Relaxed structures: CdIn4Sb4Se

In CdIn4Sb4Se, every In atom was replaced by Al, Tl or Bi. Each began in the structure of CdIn4Sb4Se, and the atoms and the lattice relaxed within its symmetry.

CdIn4Sb4Se (R3m), relaxed in HSE06:
{"group": "R3m", "cell": {"a": 4.592, "c": 55.868}, "sites": [["Cd", "3a", 0, 0, 0.9999], ["In", "3a", 0, 0, 0.1984], ["In", "3a", 0, 0, 0.396], ["In", "3a", 0, 0, 0.5996], ["In", "3a", 0, 0, 0.797], ["Sb", "3a", 0, 0, 0.1474], ["Sb", "3a", 0, 0, 0.5487], ["Sb", "3a", 0, 0, 0.7461], ["Sb", "3a", 0, 0, 0.95], ["Se", "3a", 0, 0, 0.3489]]}

CdTl4Sb4Se (R3m), relaxed in PBEsol:
{"group": "R3m", "cell": {"a": 4.645, "c": 56.365}, "sites": [["Cd", "3a", 0, 0, 0.9993], ["Sb", "3a", 0, 0, 0.0488], ["Sb", "3a", 0, 0, 0.2546], ["Sb", "3a", 0, 0, 0.4506], ["Sb", "3a", 0, 0, 0.8526], ["Se", "3a", 0, 0, 0.6531], ["Tl", "3a", 0, 0, 0.2033], ["Tl", "3a", 0, 0, 0.3995], ["Tl", "3a", 0, 0, 0.6046], ["Tl", "3a", 0, 0, 0.8015]]}

CdTl4Sb4Se (R3m), relaxed in HSE06:
{"group": "R3m", "cell": {"a": 4.665, "c": 56.718}, "sites": [["Cd", "3a", 0, 0, 0.9998], ["Sb", "3a", 0, 0, 0.0494], ["Sb", "3a", 0, 0, 0.2543], ["Sb", "3a", 0, 0, 0.4509], ["Sb", "3a", 0, 0, 0.8526], ["Se", "3a", 0, 0, 0.6524], ["Tl", "3a", 0, 0, 0.2031], ["Tl", "3a", 0, 0, 0.3998], ["Tl", "3a", 0, 0, 0.6043], ["Tl", "3a", 0, 0, 0.8014]]}

CdBi4Sb4Se (R3m), unstable to distortion according to a learned potential, relaxed in PBEsol (doubtful: it relaxed to a cell whose proportions differ from the given one's by over 8%):
{"group": "R3m", "cell": {"a": 4.273, "c": 71.841}, "sites": [["Bi", "3a", 0, 0, 0.2069], ["Bi", "3a", 0, 0, 0.3972], ["Bi", "3a", 0, 0, 0.6105], ["Bi", "3a", 0, 0, 0.8026], ["Cd", "3a", 0, 0, 0.0011], ["Sb", "3a", 0, 0, 0.0415], ["Sb", "3a", 0, 0, 0.2544], ["Sb", "3a", 0, 0, 0.4465], ["Sb", "3a", 0, 0, 0.8508], ["Se", "3a", 0, 0, 0.6564]]}

CdBi4Sb4Se (R3m), unstable to distortion according to a learned potential, relaxed in HSE06:
{"group": "R3m", "cell": {"a": 4.265, "c": 79.86}, "sites": [["Bi", "3a", 0, 0, 0.1999], ["Bi", "3a", 0, 0, 0.3894], ["Bi", "3a", 0, 0, 0.6056], ["Bi", "3a", 0, 0, 0.7946], ["Cd", "3a", 0, 0, 0.9981], ["Sb", "3a", 0, 0, 0.1483], ["Sb", "3a", 0, 0, 0.5536], ["Sb", "3a", 0, 0, 0.7432], ["Sb", "3a", 0, 0, 0.9591], ["Se", "3a", 0, 0, 0.3404]]}

CdBi4Sb4Se (R3m), held on the lattice of CdIn4Sb4Se, relaxed in r2SCAN:
{"group": "R3m", "cell": {"a": 4.597, "c": 55.866}, "sites": [["Bi", "3a", 0, 0, 0.2087], ["Bi", "3a", 0, 0, 0.3926], ["Bi", "3a", 0, 0, 0.6176], ["Bi", "3a", 0, 0, 0.8005], ["Cd", "3a", 0, 0, 0.9833], ["Sb", "3a", 0, 0, 0.0362], ["Sb", "3a", 0, 0, 0.2603], ["Sb", "3a", 0, 0, 0.4443], ["Sb", "3a", 0, 0, 0.8531], ["Se", "3a", 0, 0, 0.6714]]}

CdBi4Sb4Se (R3m), held on the lattice of CdIn4Sb4Se, relaxed in PBEsol:
{"group": "R3m", "cell": {"a": 4.569, "c": 55.494}, "sites": [["Bi", "3a", 0, 0, 0.2], ["Bi", "3a", 0, 0, 0.3815], ["Bi", "3a", 0, 0, 0.6079], ["Bi", "3a", 0, 0, 0.791], ["Cd", "3a", 0, 0, 0.0174], ["Sb", "3a", 0, 0, 0.1471], ["Sb", "3a", 0, 0, 0.5563], ["Sb", "3a", 0, 0, 0.7391], ["Sb", "3a", 0, 0, 0.9648], ["Se", "3a", 0, 0, 0.3271]]}

CdBi4Sb4Se (R3m), held on the lattice of CdIn4Sb4Se, relaxed in HSE06:
{"group": "R3m", "cell": {"a": 4.593, "c": 55.836}, "sites": [["Bi", "3a", 0, 0, 0.1995], ["Bi", "3a", 0, 0, 0.3828], ["Bi", "3a", 0, 0, 0.6075], ["Bi", "3a", 0, 0, 0.7914], ["Cd", "3a", 0, 0, 0.0163], ["Sb", "3a", 0, 0, 0.1468], ["Sb", "3a", 0, 0, 0.5556], ["Sb", "3a", 0, 0, 0.7396], ["Sb", "3a", 0, 0, 0.9636], ["Se", "3a", 0, 0, 0.3291]]}
